Relaxed structures: R-3m KNdTe2(0001) on R-3c Al2O3(0001)

2 cells of KNdTe2(0001) on 2 of Al2O3(0001), with [11-20] along [1-210]; the film is strained by +3.3% and +3.3% in the plane and −3.2% along its normal. The learned potential PET-MAD placed the film on the substrate, for up to three pairs of terminations. DFT then relaxed up to 6 Å on each side of the interface, with the rest of the substrate held and the rest of the film rigid, and the same atoms of each slab alone.

The interface (32 Al, 6 K, 6 Nd, 48 O and 12 Te atoms), relaxed in r2SCAN+rVV10:
104
Lattice="4.7491 0 0 0 8.2256 0 0 0 53.76" pbc="T T F"
Al 0.001 2.742 6.952
Al 2.375 6.855 6.952
O 3.249 0.062 7.145
O 0.804 1.268 7.145
O 3.071 2.781 7.144
O 0.875 4.175 7.145
O 3.178 5.381 7.145
O 0.697 6.894 7.144
Al 2.375 1.37 8.027
Al 0 5.483 8.027
Al 0 0 8.291
Al 2.375 4.112 8.291
O 1.637 0.089 9.291
O 3.853 1.371 9.292
O 1.634 2.649 9.291
O 4.012 4.202 9.291
O 1.478 5.484 9.292
O 4.009 6.762 9.291
Al 0 2.741 10.166
Al 2.375 6.854 10.166
Al 2.374 1.371 10.623
Al 0 5.484 10.623
O 0.727 1.482 11.469
O 3.295 2.742 11.469
O 0.727 4.001 11.469
O 3.102 5.595 11.469
O 0.92 6.855 11.469
O 3.102 8.114 11.469
Al 0 0 12.307
Al 2.375 4.113 12.307
Al 0 2.742 12.789
Al 2.375 6.855 12.789
O 1.454 0 13.627
O 4.022 1.26 13.627
O 1.647 2.853 13.627
O 3.829 4.113 13.627
O 1.647 5.372 13.627
O 4.022 6.966 13.627
Al 2.375 1.371 14.465
Al 0 5.484 14.465
Al 0 0 14.948
Al 2.375 4.113 14.948
O 3.102 0.111 15.786
O 0.92 1.371 15.786
O 3.102 2.631 15.786
O 0.727 4.224 15.786
O 3.295 5.484 15.786
O 0.727 6.743 15.786
Al 0 2.742 16.624
Al 2.375 6.855 16.624
Al 2.375 1.371 17.107
Al 0 5.484 17.107
O 4.022 1.482 17.945
O 1.454 2.742 17.945
O 4.022 4.001 17.945
O 1.647 5.595 17.945
O 3.829 6.855 17.945
O 1.647 8.114 17.945
Al 0.016 0.024 18.824
Al 2.357 4.091 18.816
Al 2.385 6.851 19.155
Al 4.737 2.748 19.295
O 0.719 1.262 20.107
O 3.082 2.858 20.13
O 0.903 4.128 20.101
O 3.102 5.452 20.17
O 0.84 6.937 20.166
O 3.237 8.176 20.174
Al 0.016 5.436 21.142
Al 2.344 1.433 21.22
Al 4.746 0.076 21.459
Al 2.37 4.077 21.466
Al 2.371 6.883 21.774
O 1.524 5.451 22.249
O 4.041 6.823 22.192
O 1.582 0.103 22.257
O 3.87 1.375 22.288
O 1.603 2.72 22.318
O 3.964 4.184 22.314
Al 4.726 2.731 22.924
K 0.034 5.848 24.312
Te 0.008 2.837 25.747
Te 2.401 7.101 26.142
Nd 2.393 4.298 27.611
Nd 0.023 0.191 27.673
Te 2.394 1.554 29.334
Te 0.02 5.667 29.334
K 0.018 2.925 31.566
K 2.392 7.038 31.566
Te 0.018 0.187 33.801
Te 2.393 4.3 33.801
Nd 2.394 1.554 35.495
Nd 0.019 5.667 35.495
Te 0.02 2.925 37.193
Te 2.394 7.038 37.193
K 0.018 0.184 39.425
K 2.392 4.296 39.425
Te 2.393 1.558 41.66
Te 0.018 5.671 41.66
Nd 0.019 2.9 43.419
Nd 2.394 7.069 43.384
Te 0.022 0.196 45.126
Te 2.395 4.286 45.17
K 0.022 5.699 47.03

The strained slab of R-3m KNdTe2(0001) alone (6 K, 6 Nd and 12 Te atoms), relaxed in r2SCAN+rVV10:
24
Lattice="4.7491 0 0 0 8.2256 0 0 0 38.4" pbc="T T F"
K 0.012 5.451 7.788
Te 0.011 2.708 9.645
Te 2.386 6.86 9.632
Nd 0.011 0.018 11.338
Nd 2.386 4.07 11.345
Te 2.385 1.357 13.037
Te 0.011 5.47 13.037
K 0.009 2.728 15.27
K 2.383 6.841 15.27
Te 2.384 4.103 17.505
Te 0.009 8.215 17.505
Nd 2.385 1.357 19.199
Nd 0.01 5.47 19.199
Te 0.011 2.728 20.896
Te 2.385 6.841 20.896
K 2.383 4.099 23.129
K 0.009 8.212 23.129
Te 2.384 1.361 25.364
Te 0.009 5.474 25.364
Nd 0.009 2.703 27.123
Nd 2.385 6.872 27.088
Te 0.013 8.224 28.83
Te 2.386 4.089 28.873
K 0.013 5.502 30.734
